Tetragonal Ti2SnAsTe2 from first principles

This crystal was modelled from Ti2SiAsTe2 (P-4m2; itself a constructed crystal) by replacing Si by Sn.

How was it computed?
We optimised the atoms and lattice with plane-wave r2SCAN+D3(BJ) in our DFT code, keeping the symmetry. For comparison we relaxed it with the hybrid HSE06+D3(BJ) (our DFT code) and rVV10 (our DFT code).

Computing times, on virtual CPUs of a shared AMD EPYC server
Method | k-points | One run
r2SCAN+D3(BJ) (our DFT code) | 11×11×4 | 56 s on 1 CPU
r2SCAN+D3(BJ) (GPAW) | 11×11×4 | not given
rVV10 (our DFT code) | 11×11×4 | 44 s on 1 CPU
r2SCAN (our DFT code) | 11×11×4 | 41 s on 1 CPU
SCAN+rVV10 (VASP) | 11×11×4 | not given
HSE06+D3(BJ) (our DFT code) | 9×9×3 | 54 s on 4 CPUs
PBEsol+DMFT (w2dynamics) | 10×10×6 | not given
One run is the wall time to compute the 6-atom cell from scratch, at fixed geometry with those k-points, plus any analysis of its bands, orbitals and charges, which differs between methods. DMFT's k-points and times are for primitive cells, which can have fewer atoms, and one run covers its bands and all the iterations of its loop.

The cell's proportions changed by 30% as it relaxed. HSE06+D3(BJ) (our DFT code): In tests on layered crystals, this functional made a layer's own lattice about 1% too small, and put the layers about 3% too close. HSE06+D3(BJ) tends to make a metal's bands too wide and its moments too large, so a GGA is often nearer to measurement. The density of states is a broadened average over interpolated bands, and can be 20% or more from the value at the Fermi level itself.

Where are the atoms?
Tetragonal, P-4m2 (No. 115), with a = 3.920 Å, c = 8.128 Å
Sn 1a (0, 0, 0)
Ti 2g (0, 1/2, 0.255)
As 1b (1/2, 1/2, 0)
Te 2g (1/2, 0, 0.376)

What is known of its stability?
At 0 K, r2SCAN+D3(BJ) finds no imaginary vibration at the zone centre.

What does the calculation predict?
Formation energy (eV/atom): r2SCAN+D3(BJ) gives −0.581, HSE06+D3(BJ) gives −0.674, rVV10 gives −0.399
Volume per atom (Å³): r2SCAN+D3(BJ) gives 20.82, HSE06+D3(BJ) gives 19.60, rVV10 gives 22.16
Bulk modulus (GPa): HSE06+D3(BJ) gives 108, rVV10 gives 78
Density of states at E_F (states/eV per atom): r2SCAN+D3(BJ) gives 0.43, HSE06+D3(BJ) gives 0.27, rVV10 gives 0.58
Shear modulus (GPa): HSE06+D3(BJ) gives 56, rVV10 gives 37
Highest phonon at Γ (cm⁻¹): r2SCAN+D3(BJ) gives 264, HSE06+D3(BJ) gives 300, rVV10 gives 237

It has no band gap in r2SCAN+D3(BJ), and the states at the Fermi level are mainly Ti d. It has none in HSE06+D3(BJ) either. Dynamical mean-field theory (PBEsol+DMFT in w2dynamics; U = 3.7 eV and J = 0.57 eV on Ti d; a static U of 2 eV on As p and 2 eV on Te p) describes the paramagnet at 600 K. Such results depend on U and J, and some true Mott insulators stay metals. The paramagnet is a Fermi liquid. It has a mass enhancement of 1.2 and no large unscreened d moment.